Relaxed structures: I4/mcm CuAl2(101) on Fm-3m TaN(100)

5 cells of CuAl2(101) on 12 of TaN(100), with [010] along [011]; the film is strained by +3.6% and −2.9% in the plane and +0.4% along its normal. The learned potential PET-MAD placed the film on the substrate, for up to three pairs of terminations. DFT then relaxed up to 6 Å on each side of the interface, with the rest of the substrate held and the rest of the film rigid, and the same atoms of each slab alone.

The interface (70 Al, 35 Cu, 72 N and 72 Ta atoms), relaxed in r2SCAN+rVV10:
249
Lattice="-6.2063 0 0 -3.1032 -18.619 0 0 0 38.4" pbc="T T F"
N -6.484 -15.616 6.618
N -3.381 -15.616 6.618
N -6.484 -12.513 6.618
N -3.381 -12.513 6.618
N -6.484 -9.41 6.618
N -3.381 -9.41 6.618
N -6.484 -6.307 6.618
N -3.381 -6.307 6.618
N -6.484 -3.204 6.618
N -3.381 -3.204 6.618
N -3.381 -0.101 6.618
N -0.277 -0.101 6.618
Ta -8.037 -17.171 6.979
Ta -4.934 -17.171 6.979
Ta -8.037 -14.068 6.979
Ta -4.934 -14.068 6.979
Ta -4.934 -10.965 6.979
Ta -1.831 -10.965 6.979
Ta -4.934 -7.862 6.979
Ta -1.831 -7.862 6.979
Ta -4.934 -4.759 6.979
Ta -1.831 -4.759 6.979
Ta -4.934 -1.655 6.979
Ta -1.831 -1.655 6.979
Ta -6.444 -15.594 8.904
Ta -3.341 -15.594 8.904
Ta -6.444 -12.491 8.904
Ta -3.341 -12.491 8.904
Ta -6.444 -9.388 8.904
Ta -3.341 -9.388 8.904
Ta -6.444 -6.285 8.904
Ta -3.341 -6.285 8.904
Ta -6.444 -3.182 8.904
Ta -3.341 -3.182 8.904
Ta -3.341 -0.079 8.904
Ta -0.238 -0.079 8.904
N -7.995 -17.143 9.155
N -4.892 -17.143 9.155
N -7.995 -14.04 9.155
N -4.892 -14.04 9.155
N -7.995 -10.936 9.155
N -4.892 -10.936 9.155
N -4.892 -7.833 9.155
N -1.789 -7.833 9.155
N -4.892 -4.73 9.155
N -1.789 -4.73 9.155
N -4.892 -1.627 9.155
N -1.789 -1.627 9.155
N -6.507 -15.608 11.159
N -3.404 -15.608 11.159
N -6.507 -12.505 11.159
N -3.404 -12.505 11.159
N -6.507 -9.402 11.159
N -3.404 -9.402 11.159
N -6.507 -6.299 11.159
N -3.404 -6.299 11.159
N -6.507 -3.196 11.159
N -3.404 -3.196 11.159
N -3.404 -0.093 11.159
N -0.301 -0.093 11.159
Ta -8.05 -17.157 11.37
Ta -4.947 -17.157 11.37
Ta -8.05 -14.054 11.37
Ta -4.947 -14.054 11.37
Ta -4.947 -10.951 11.37
Ta -1.844 -10.951 11.37
Ta -4.947 -7.848 11.37
Ta -1.844 -7.848 11.37
Ta -4.947 -4.745 11.37
Ta -1.844 -4.745 11.37
Ta -4.947 -1.641 11.37
Ta -1.844 -1.641 11.37
Ta -6.61 -18.584 13.4
Ta -6.616 -15.716 13.372
Ta -3.558 -15.537 13.351
Ta -3.612 -12.597 13.361
Ta -6.463 -12.466 13.405
Ta -6.662 -9.46 13.395
Ta -3.227 -9.364 13.404
N -4.969 -8.023 13.435
Ta -6.246 -6.216 13.393
Ta -3.458 -6.247 13.429
Ta -3.17 -3.152 13.376
Ta -6.539 -3.082 13.398
Ta -0.203 -0.129 13.383
N -1.98 -11.149 13.486
N -4.924 -10.809 13.512
N -1.734 -7.643 13.467
N -4.945 -17.186 13.627
N -8.104 -14.044 13.558
N -1.749 -4.828 13.565
N -4.857 -4.517 13.595
N -4.856 -1.684 13.622
N -8.218 -17.083 13.674
N -5.148 -14.143 13.656
N -1.863 -1.46 13.652
Ta -4.758 -7.79 15.536
N -3.589 -15.506 15.573
N -6.693 -12.587 15.587
N -3.416 -12.454 15.551
Ta -7.977 -10.868 15.603
N -3.435 -9.495 15.587
N -6.461 -9.285 15.632
Ta -1.955 -7.884 15.589
N -6.471 -6.398 15.637
N -3.288 -3.231 15.641
N -6.508 -3.014 15.616
N -6.595 -18.556 15.656
N -6.531 -15.62 15.701
Ta -5.088 -11.028 15.682
N -3.287 -6.125 15.666
N -0.228 -0.119 15.702
Ta -8.193 -14.11 15.832
Ta -4.996 -4.694 15.791
Ta -1.612 -4.709 15.776
Ta -4.905 -17.157 15.899
Ta -8.239 -17.011 15.922
Ta -5.063 -13.923 15.888
Ta -4.837 -1.668 15.892
Ta -1.911 -1.499 15.901
N -4.868 -7.959 17.626
N -1.983 -10.813 17.667
N -1.867 -7.878 17.664
Ta -3.45 -12.486 17.785
N -4.838 -10.819 17.75
Ta -3.353 -15.502 17.93
Ta -6.713 -15.377 17.907
Ta -6.542 -12.276 17.852
Ta -3.505 -6.355 17.857
Ta -6.312 -6.319 17.857
N -1.801 -4.793 17.911
Ta -6.322 -3.324 17.877
Ta -3.364 -3.158 17.851
Ta -3.274 -0.153 17.948
Ta -0.49 -0.015 17.939
N -8.03 -17.213 18.037
N -8.083 -13.844 18.033
Ta -6.512 -9.422 17.966
N -4.793 -4.721 18.041
N -5.037 -16.95 18.061
N -5.034 -13.982 18.096
N -1.715 -1.785 18.1
N -4.977 -1.571 18.076
Ta -3.389 -9.336 18.384
Al -8.057 -17.125 20.04
Al -5.222 -16.495 20.042
Al -1.949 -5.014 19.962
Al -1.885 -2.034 20.137
Al -5.121 -1.405 20.054
Al -5.029 -13.462 20.183
Al -2.536 -12.026 20.262
Al -5.447 -8.507 20.266
Cu -6.354 -11.209 20.394
Cu -3.243 -7.258 20.375
Cu -6.255 -3.573 20.545
Cu -3.148 -0.064 20.647
Cu -3.189 -15.209 20.651
Al -2.02 -9.419 20.712
Al -5.314 -5.805 20.718
Al -7.194 -14.562 21.719
Al -4.085 -18.246 21.836
Al -4.168 -3.393 21.85
Al -4.295 -10.899 21.961
Al -7.369 -7.172 21.992
Cu -3.285 -13.312 22.215
Cu -3.251 -5.726 22.227
Cu -6.454 -16.972 22.276
Cu -6.354 -9.559 22.318
Cu -6.445 -1.993 22.271
Al -1.184 -4.3 22.643
Al -4.439 -15.484 22.718
Al -7.453 -11.801 22.659
Al -4.28 -8.014 22.666
Al -4.37 -0.585 22.732
Al -8.548 -16.841 23.796
Al -5.424 -13.153 23.785
Al -2.296 -9.467 23.772
Al -5.388 -5.739 23.79
Al -2.309 -1.974 23.811
Cu -6.463 -15.453 24.11
Cu -3.322 -11.775 24.134
Cu -3.315 -4.271 24.107
Cu -0.24 -0.534 24.127
Cu -6.411 -8.04 24.175
Al -5.423 -17.751 24.481
Al -8.506 -14.034 24.461
Al -5.403 -10.335 24.53
Al -2.307 -6.591 24.485
Al -5.408 -2.856 24.459
Al -4.347 -15.411 25.673
Al -7.45 -11.688 25.673
Al -4.347 -7.964 25.673
Al -1.244 -4.24 25.673
Al -4.347 -0.516 25.673
Cu -3.348 -17.716 26.018
Cu -6.451 -13.992 26.018
Cu -3.348 -10.269 26.018
Cu -6.452 -6.545 26.018
Cu -3.348 -2.821 26.018
Al -7.457 -16.294 26.363
Al -4.354 -12.57 26.363
Al -7.457 -8.846 26.363
Al -4.354 -5.122 26.363
Al -1.25 -1.399 26.363
Al -5.412 -17.638 27.532
Al -8.516 -13.914 27.532
Al -5.412 -10.19 27.532
Al -2.309 -6.466 27.532
Al -5.412 -2.743 27.532
Cu -3.329 -16.208 27.869
Cu -6.432 -12.484 27.869
Cu -3.329 -8.76 27.869
Cu -6.433 -5.037 27.869
Cu -3.329 -1.313 27.869
Al -8.508 -18.508 28.24
Al -5.405 -14.785 28.24
Al -2.302 -11.061 28.24
Al -5.405 -7.337 28.24
Al -2.302 -3.613 28.24
Al -7.464 -16.151 29.358
Al -4.361 -12.428 29.358
Al -7.464 -8.704 29.358
Al -4.361 -4.98 29.358
Al -1.258 -1.256 29.358
Cu -6.425 -18.414 29.747
Cu -3.322 -14.69 29.747
Cu -6.425 -10.966 29.747
Cu -3.322 -7.243 29.747
Cu -6.425 -3.519 29.747
Al -4.369 -16.927 30.104
Al -7.472 -13.203 30.104
Al -4.369 -9.479 30.104
Al -1.266 -5.755 30.104
Al -4.369 -2.031 30.104
Al -8.472 -18.271 31.276
Al -5.369 -14.547 31.276
Al -2.266 -10.824 31.276
Al -5.369 -7.1 31.276
Al -2.266 -3.376 31.276
Cu -6.417 -16.845 31.653
Cu -3.314 -13.121 31.653
Cu -6.417 -9.397 31.653
Cu -3.314 -5.673 31.653
Cu -6.417 -1.95 31.653
Al -8.145 -15.181 31.871
Al -5.042 -11.457 31.871
Al -1.939 -7.733 31.871
Al -5.042 -4.009 31.871
Al -1.939 -0.285 31.871

The strained slab of I4/mcm CuAl2(101) alone (70 Al and 35 Cu atoms), relaxed in r2SCAN+rVV10:
105
Lattice="-6.2063 0 0 -3.1032 -18.619 0 0 0 25.6" pbc="T T F"
Al -5.168 -15.899 6.893
Al -2.066 -12.174 6.893
Al -5.174 -8.446 6.894
Al -2.067 -4.726 6.893
Al -5.168 -1.004 6.893
Cu -6.517 -17.963 7.177
Cu -3.414 -14.238 7.177
Cu -6.517 -10.514 7.177
Cu -3.413 -6.791 7.177
Cu -6.517 -3.068 7.177
Al -8.581 -16.524 7.538
Al -5.478 -12.799 7.537
Al -2.375 -9.076 7.537
Al -5.477 -5.353 7.536
Al -2.374 -1.629 7.537
Al -4.443 -17.896 8.692
Al -7.546 -14.171 8.691
Al -4.443 -10.447 8.691
Al -1.339 -6.724 8.692
Al -4.442 -3.001 8.691
Cu -6.514 -16.419 9.061
Cu -3.411 -12.694 9.061
Cu -6.514 -8.971 9.062
Cu -3.411 -5.248 9.061
Cu -0.307 -1.524 9.061
Al -4.425 -14.976 9.43
Al -7.528 -11.253 9.43
Al -4.425 -7.529 9.431
Al -1.322 -3.805 9.43
Al -4.426 -0.082 9.429
Al -8.593 -16.355 10.572
Al -5.49 -12.631 10.572
Al -2.386 -8.908 10.572
Al -5.49 -5.184 10.572
Al -2.387 -1.46 10.572
Cu -6.518 -14.913 10.936
Cu -3.415 -11.189 10.936
Cu -6.518 -7.466 10.937
Cu -3.415 -3.742 10.936
Cu -0.312 -0.018 10.936
Al -5.511 -17.221 11.26
Al -2.408 -13.498 11.26
Al -5.51 -9.774 11.261
Al -2.407 -6.05 11.26
Al -5.511 -2.326 11.26
Al -7.541 -18.582 12.455
Al -4.437 -14.858 12.455
Al -7.541 -11.134 12.455
Al -4.437 -7.41 12.455
Al -1.334 -3.686 12.455
Cu -3.439 -17.163 12.8
Cu -6.542 -13.439 12.8
Cu -3.439 -9.715 12.8
Cu -6.542 -5.991 12.8
Cu -3.439 -2.268 12.8
Al -7.547 -15.74 13.146
Al -4.444 -12.017 13.146
Al -7.547 -8.293 13.146
Al -4.444 -4.569 13.146
Al -1.341 -0.845 13.146
Al -5.503 -17.084 14.314
Al -2.4 -13.36 14.314
Al -5.503 -9.637 14.314
Al -2.4 -5.913 14.314
Al -5.503 -2.189 14.314
Cu -3.42 -15.654 14.651
Cu -6.523 -11.931 14.651
Cu -3.42 -8.207 14.651
Cu -6.523 -4.483 14.651
Cu -3.42 -0.759 14.651
Al -8.599 -17.955 15.022
Al -5.496 -14.231 15.022
Al -2.392 -10.507 15.022
Al -5.496 -6.783 15.022
Al -2.393 -3.06 15.022
Al -7.555 -15.598 16.14
Al -4.452 -11.874 16.14
Al -7.555 -8.15 16.14
Al -4.452 -4.426 16.14
Al -1.348 -0.703 16.14
Cu -6.516 -17.86 16.529
Cu -3.413 -14.137 16.529
Cu -6.516 -10.413 16.529
Cu -3.413 -6.689 16.529
Cu -6.516 -2.965 16.529
Al -4.459 -16.373 16.886
Al -7.562 -12.649 16.886
Al -4.459 -8.925 16.886
Al -1.356 -5.202 16.886
Al -4.459 -1.478 16.886
Al -8.563 -17.718 18.058
Al -5.46 -13.994 18.058
Al -2.357 -10.27 18.058
Al -5.46 -6.546 18.058
Al -2.357 -2.822 18.058
Cu -6.508 -16.291 18.436
Cu -3.405 -12.567 18.436
Cu -6.508 -8.844 18.436
Cu -3.405 -5.12 18.436
Cu -0.301 -1.396 18.436
Al -5.133 -18.351 18.654
Al -8.236 -14.627 18.654
Al -5.133 -10.903 18.654
Al -2.029 -7.179 18.654
Al -5.133 -3.455 18.654
